Relaxed structures: P4/nmm Ba2OTe(001) on P41212 SiO2(100)

4 cells of Ba2OTe(001) on 3 of SiO2(100), with [100] along [010]; the film is strained by +2.0% and −1.8% in the plane and +0.3% along its normal. The learned potential PET-MAD placed the film on the substrate, for up to three pairs of terminations. DFT then relaxed up to 6 Å on each side of the interface, with the rest of the substrate held and the rest of the film rigid, and the same atoms of each slab alone.

The interface (32 Ba, 112 O, 48 Si and 16 Te atoms), relaxed in r2SCAN+rVV10:
208
Lattice="4.9536 0 0 0 20.5657 0 0 0 50.4" pbc="T T F"
O 1.137 3.572 6.752
O 1.137 10.427 6.752
O 1.137 17.282 6.752
O 0.629 6.293 7.232
O 0.629 13.148 7.232
O 0.629 20.004 7.232
O 3.039 5.474 7.312
O 3.039 12.329 7.312
O 3.039 19.185 7.312
Si 1.492 4.84 7.515
Si 1.492 11.696 7.515
Si 1.492 18.551 7.515
Si 4.087 6.593 7.557
Si 4.087 13.448 7.557
Si 4.087 20.304 7.557
O 3.666 1.179 8.023
O 3.666 8.034 8.023
O 3.666 14.889 8.023
O 1.343 4.765 9.172
O 1.343 11.62 9.172
O 1.343 18.475 9.172
Si 3.437 1.758 9.548
Si 3.437 8.613 9.548
Si 3.437 15.468 9.548
O 1.906 2.177 9.744
O 1.906 9.032 9.744
O 1.906 15.887 9.744
O 4.392 3.012 9.831
O 4.392 9.867 9.831
O 4.392 16.722 9.831
Si 0.978 3.47 10.054
Si 0.978 10.325 10.054
Si 0.978 17.18 10.054
O 3.796 0.462 10.456
O 3.796 7.317 10.456
O 3.796 14.172 10.456
O 1.174 3.877 11.604
O 1.174 10.733 11.604
O 1.174 17.588 11.604
Si 3.989 0 11.999
Si 3.989 6.855 11.999
Si 3.989 13.71 11.999
O 0.569 6.405 12.209
O 0.569 13.261 12.209
O 0.569 20.116 12.209
O 3.046 5.591 12.337
O 3.046 12.447 12.337
O 3.046 19.302 12.337
Si 1.513 5.141 12.547
Si 1.513 11.997 12.547
Si 1.513 18.852 12.547
O 3.651 1.264 12.943
O 3.651 8.119 12.943
O 3.651 14.974 12.943
O 1.302 4.691 14.081
O 1.302 11.547 14.081
O 1.302 18.402 14.081
Si 3.441 1.714 14.476
Si 3.441 8.569 14.476
Si 3.441 15.424 14.476
O 1.908 2.164 14.686
O 1.908 9.019 14.686
O 1.908 15.874 14.686
O 4.385 2.978 14.814
O 4.385 9.833 14.814
O 4.385 16.688 14.814
Si 0.964 3.428 15.024
Si 0.964 10.283 15.024
Si 0.964 17.138 15.024
O 3.779 0.45 15.42
O 3.779 7.305 15.42
O 3.779 14.16 15.42
O 1.174 3.877 16.558
O 1.174 10.733 16.558
O 1.174 17.588 16.558
Si 3.989 0 16.953
Si 3.989 6.855 16.953
Si 3.989 13.71 16.953
O 0.569 6.405 17.163
O 0.569 13.261 17.163
O 0.569 20.116 17.163
O 3.046 5.591 17.291
O 3.046 12.447 17.291
O 3.046 19.302 17.291
Si 1.513 5.141 17.501
Si 1.513 11.997 17.501
Si 1.513 18.852 17.501
O 3.651 1.264 17.896
O 3.651 8.119 17.896
O 3.651 14.974 17.896
O 1.302 4.691 19.034
O 1.302 11.547 19.034
O 1.302 18.402 19.034
Si 3.441 1.714 19.43
Si 3.441 8.569 19.43
Si 3.441 15.424 19.43
O 1.908 2.164 19.64
O 1.908 9.019 19.64
O 1.908 15.874 19.64
O 4.385 2.978 19.768
O 4.385 9.833 19.768
O 4.385 16.688 19.768
Si 0.964 3.428 19.978
Si 0.964 10.283 19.978
Si 0.964 17.138 19.978
O 3.884 7.195 20.164
O 3.734 0.392 20.3
O 3.771 14.134 20.368
O 1.208 3.888 21.523
O 1.091 10.776 21.528
O 1.155 17.596 21.516
Si 4.101 6.832 21.714
Si 3.963 20.552 21.835
Si 3.825 13.751 21.94
O 0.677 6.433 22.043
O 0.571 20.173 21.99
O 3.169 5.572 22.092
O 3.046 19.28 22.236
O 2.848 12.53 22.337
O 0.353 13.241 22.346
Si 1.639 5.186 22.392
O 3.669 8.215 22.417
Si 1.484 18.906 22.393
Si 1.352 11.987 22.566
O 3.55 1.259 22.727
O 3.399 15.117 22.708
O 1.674 8.852 23.946
O 1.143 18.576 23.94
O 1.589 4.854 24.004
Si 3.277 8.5 23.958
O 4.595 3.199 24.09
O 1.226 11.418 24.123
Si 3.692 1.848 24.223
O 4.092 9.905 24.333
Si 3.232 15.44 24.285
O 4.209 16.747 24.627
O 2.164 2.351 24.674
Si 0.733 9.936 24.665
O 1.776 16.132 24.662
Si 1.055 3.535 24.773
O 3.711 7.327 24.892
Si 0.731 17.339 24.88
O 3.442 14.214 25.239
O 4.24 0.875 25.334
Ba 3.245 11.991 26.568
Ba 2.973 6.352 26.919
Ba 2.424 0.741 26.975
Te 0.863 9.392 27.137
Te 0.647 18.409 27.211
Te 0.596 3.828 27.263
Ba 3.169 16.057 27.293
Te 0.736 13.894 27.859
O 2.968 1.016 29.456
O 3.13 6.284 29.489
O 3.205 11.348 29.462
O 3.152 16.488 29.713
Ba 3.084 3.659 30.247
Ba 3.137 8.943 30.273
Ba 0.689 11.42 30.29
Ba 3.111 18.938 30.382
Ba 0.551 1.033 30.544
Ba 0.631 6.27 30.538
Ba 3.141 13.798 30.453
Ba 0.666 16.359 30.537
O 0.645 3.619 31.291
O 0.645 8.76 31.291
O 0.645 13.902 31.291
O 0.645 19.043 31.291
Te 3.121 1.048 33.383
Te 3.121 6.19 33.383
Te 3.121 11.331 33.383
Te 3.121 16.473 33.383
Ba 0.644 3.619 33.73
Ba 0.644 8.761 33.73
Ba 0.644 13.902 33.73
Ba 0.644 19.043 33.73
Ba 3.121 1.048 37.069
Ba 3.121 6.19 37.069
Ba 3.121 11.331 37.069
Ba 3.121 16.473 37.069
Te 0.645 3.619 37.416
Te 0.645 8.761 37.416
Te 0.645 13.902 37.416
Te 0.645 19.044 37.416
O 3.122 1.048 39.509
O 3.122 6.19 39.509
O 3.122 11.331 39.509
O 3.122 16.473 39.509
Ba 3.115 3.619 40.331
Ba 3.115 8.761 40.331
Ba 3.115 13.902 40.331
Ba 3.115 19.044 40.331
Ba 0.64 1.048 40.443
Ba 0.64 6.19 40.443
Ba 0.64 11.331 40.443
Ba 0.64 16.473 40.443
O 0.649 3.625 41.289
O 0.649 8.766 41.289
O 0.649 13.907 41.289
O 0.649 19.049 41.289
Te 3.122 1.052 43.354
Te 3.122 6.194 43.354
Te 3.122 11.335 43.354
Te 3.122 16.477 43.354
Ba 0.647 3.623 43.669
Ba 0.647 8.764 43.669
Ba 0.647 13.906 43.669
Ba 0.647 19.047 43.669

The strained slab of P4/nmm Ba2OTe(001) alone (32 Ba, 16 O and 16 Te atoms), relaxed in r2SCAN+rVV10:
64
Lattice="4.9536 0 0 0 20.5657 0 0 0 30.24" pbc="T T F"
Ba 3.119 1.046 6.848
Ba 3.116 6.188 6.848
Ba 3.117 11.329 6.848
Ba 3.118 16.472 6.849
Te 0.64 3.613 7.163
Te 0.64 8.757 7.165
Te 0.638 13.896 7.162
Te 0.641 19.041 7.167
O 3.121 1.046 9.234
O 3.122 6.188 9.233
O 3.119 11.327 9.232
O 3.12 16.473 9.233
Ba 3.117 3.618 10.07
Ba 3.116 8.758 10.075
Ba 3.116 13.901 10.077
Ba 3.116 19.044 10.072
Ba 0.642 1.048 10.198
Ba 0.642 6.189 10.195
Ba 0.641 11.329 10.19
Ba 0.641 16.474 10.191
O 0.64 3.616 11.014
O 0.64 8.758 11.014
O 0.64 13.899 11.014
O 0.64 19.04 11.014
Te 3.116 1.046 13.107
Te 3.116 6.187 13.107
Te 3.116 11.329 13.107
Te 3.116 16.47 13.107
Ba 0.639 3.617 13.453
Ba 0.639 8.758 13.453
Ba 0.639 13.899 13.453
Ba 0.639 19.041 13.453
Ba 3.117 1.046 16.793
Ba 3.117 6.188 16.793
Ba 3.117 11.329 16.793
Ba 3.117 16.47 16.793
Te 0.64 3.617 17.139
Te 0.64 8.758 17.139
Te 0.64 13.9 17.139
Te 0.64 19.041 17.139
O 3.117 1.046 19.232
O 3.117 6.187 19.232
O 3.117 11.329 19.232
O 3.117 16.47 19.232
Ba 3.111 3.617 20.054
Ba 3.111 8.758 20.054
Ba 3.111 13.9 20.054
Ba 3.111 19.041 20.054
Ba 0.635 1.046 20.166
Ba 0.635 6.187 20.166
Ba 0.635 11.329 20.166
Ba 0.635 16.47 20.166
O 0.644 3.622 21.012
O 0.644 8.764 21.012
O 0.644 13.905 21.012
O 0.644 19.046 21.012
Te 3.117 1.05 23.077
Te 3.117 6.192 23.077
Te 3.117 11.333 23.077
Te 3.117 16.474 23.077
Ba 0.642 3.62 23.392
Ba 0.642 8.762 23.392
Ba 0.642 13.903 23.392
Ba 0.642 19.045 23.392

The interface (32 Ba, 112 O, 48 Si and 16 Te atoms), relaxed in r2SCAN+rVV10:
208
Lattice="4.9536 0 0 0 20.5657 0 0 0 53.76" pbc="T T F"
O 3.676 0.324 6.732
O 3.676 7.179 6.732
O 3.676 14.034 6.732
Si 3.956 0.176 8.209
Si 3.956 7.031 8.209
Si 3.956 13.886 8.209
O 0.573 6.581 8.679
O 0.573 13.436 8.679
O 0.573 20.291 8.679
O 3.128 5.717 8.992
O 3.128 12.572 8.992
O 3.128 19.428 8.992
O 3.649 1.395 9.279
Si 1.604 5.606 9.284
O 3.649 8.251 9.279
Si 1.604 12.461 9.284
O 3.649 15.106 9.279
Si 1.604 19.317 9.284
O 1.16 4.533 10.332
O 1.16 11.389 10.332
O 1.16 18.244 10.332
Si 3.381 1.703 10.817
Si 3.381 8.559 10.817
Si 3.381 15.414 10.817
O 1.815 2.079 11.052
O 1.815 8.934 11.052
O 1.815 15.789 11.052
O 4.274 2.967 11.297
O 4.274 9.822 11.297
O 4.274 16.677 11.297
Si 0.876 3.332 11.408
Si 0.876 10.187 11.408
Si 0.876 17.043 11.408
O 3.744 0.414 11.731
O 3.744 7.269 11.731
O 3.744 14.124 11.731
O 1.174 3.877 12.882
O 1.174 10.733 12.882
O 1.174 17.588 12.882
Si 3.989 0 13.277
Si 3.989 6.855 13.277
Si 3.989 13.71 13.277
O 0.569 6.405 13.488
O 0.569 13.261 13.488
O 0.569 20.116 13.488
O 3.046 5.591 13.616
O 3.046 12.447 13.616
O 3.046 19.302 13.616
Si 1.513 5.141 13.826
Si 1.513 11.997 13.826
Si 1.513 18.852 13.826
O 3.651 1.264 14.221
O 3.651 8.119 14.221
O 3.651 14.974 14.221
O 1.302 4.691 15.359
O 1.302 11.547 15.359
O 1.302 18.402 15.359
Si 3.441 1.714 15.754
Si 3.441 8.569 15.754
Si 3.441 15.424 15.754
O 1.908 2.164 15.964
O 1.908 9.019 15.964
O 1.908 15.874 15.964
O 4.385 2.978 16.092
O 4.385 9.833 16.092
O 4.385 16.688 16.092
Si 0.964 3.428 16.302
Si 0.964 10.283 16.302
Si 0.964 17.138 16.302
O 3.779 0.45 16.698
O 3.779 7.305 16.698
O 3.779 14.16 16.698
O 1.174 3.877 17.836
O 1.174 10.733 17.836
O 1.174 17.588 17.836
Si 3.989 0 18.231
Si 3.989 6.855 18.231
Si 3.989 13.71 18.231
O 0.569 6.405 18.441
O 0.569 13.261 18.441
O 0.569 20.116 18.441
O 3.046 5.591 18.569
O 3.046 12.447 18.569
O 3.046 19.302 18.569
Si 1.513 5.141 18.779
Si 1.513 11.997 18.779
Si 1.513 18.852 18.779
O 3.651 1.264 19.175
O 3.651 8.119 19.175
O 3.651 14.974 19.175
O 1.302 4.691 20.312
O 1.302 11.547 20.312
O 1.302 18.402 20.312
Si 3.441 1.714 20.708
Si 3.441 8.569 20.708
Si 3.441 15.424 20.708
O 1.908 2.164 20.918
O 1.908 9.019 20.918
O 1.908 15.874 20.918
O 4.385 2.978 21.046
O 4.385 9.833 21.046
O 4.385 16.688 21.046
Si 0.964 3.428 21.256
Si 0.964 10.283 21.256
Si 0.964 17.138 21.256
O 3.757 0.504 21.723
O 3.775 7.327 21.662
O 3.746 14.153 21.656
O 1.228 3.831 22.781
O 1.203 10.717 22.794
O 1.16 17.529 22.808
O 0.755 6.374 23.129
Si 4.146 6.697 23.092
Si 4.07 13.632 23.129
O 0.676 13.272 23.225
Si 3.992 20.52 23.235
O 0.602 20.089 23.284
O 3.187 5.477 23.44
O 3.095 19.16 23.383
O 3.137 12.373 23.504
Si 1.621 5.096 23.691
Si 1.565 12.006 23.697
Si 1.54 18.857 23.69
O 3.906 7.884 24.216
O 3.79 14.828 24.203
O 3.6 0.957 24.395
O 1.279 4.872 25.215
Si 3.385 8.946 25.214
O 1.253 11.687 25.231
O 1.339 18.474 25.242
O 1.843 9.154 25.328
Si 3.326 15.876 25.266
O 1.795 15.945 25.546
O 1.787 2.333 25.598
O 4.277 3.168 25.554
Si 3.328 1.865 25.752
O 4.377 9.951 25.858
O 4.349 16.859 25.873
Si 0.813 3.547 26.122
Si 1.012 10.377 26.183
Si 0.976 17.28 26.269
O 0.86 3.913 27.63
O 1.423 10.442 27.646
O 1.276 17.369 27.765
Te 3.734 0.738 27.919
Ba 1.356 19.243 29.595
Ba 1.784 4.317 29.782
Ba 1.538 9.374 29.973
Ba 1.415 14.478 29.956
Te 4.088 6.789 30.348
Te 3.935 11.967 30.399
Te 3.855 16.937 30.479
O 1.4 19.717 32.169
O 1.506 3.898 32.295
O 1.424 14.483 32.365
O 1.488 9.288 32.462
Ba 1.471 6.768 33.168
Ba 1.452 11.878 33.191
Ba 1.436 16.97 33.183
Ba 3.903 19.46 33.207
Ba 1.453 1.513 33.329
Ba 3.974 4.2 33.329
Ba 3.954 9.325 33.344
Ba 3.909 14.408 33.298
O 3.929 1.574 34.148
O 3.929 6.716 34.148
O 3.929 11.857 34.148
O 3.929 16.999 34.148
Te 1.452 4.146 36.24
Te 1.452 9.287 36.24
Te 1.452 14.428 36.24
Te 1.452 19.57 36.24
Ba 3.929 1.575 36.587
Ba 3.929 6.716 36.587
Ba 3.929 11.858 36.587
Ba 3.929 16.999 36.587
Ba 1.453 4.146 39.926
Ba 1.453 9.287 39.926
Ba 1.453 14.428 39.926
Ba 1.453 19.57 39.926
Te 3.929 1.575 40.273
Te 3.929 6.716 40.273
Te 3.929 11.858 40.273
Te 3.929 16.999 40.273
O 1.453 4.145 42.366
O 1.453 9.287 42.366
O 1.453 14.428 42.366
O 1.453 19.57 42.366
Ba 1.447 1.575 43.188
Ba 1.447 6.717 43.188
Ba 1.447 11.858 43.188
Ba 1.447 16.999 43.188
Ba 3.925 4.145 43.3
Ba 3.925 9.287 43.3
Ba 3.925 14.428 43.3
Ba 3.925 19.57 43.3
O 3.934 1.58 44.146
O 3.934 6.722 44.146
O 3.934 11.863 44.146
O 3.934 17.005 44.146
Te 1.453 4.15 46.211
Te 1.453 9.291 46.211
Te 1.453 14.432 46.211
Te 1.453 19.574 46.211
Ba 3.932 1.579 46.526
Ba 3.932 6.72 46.526
Ba 3.932 11.861 46.526
Ba 3.932 17.003 46.526
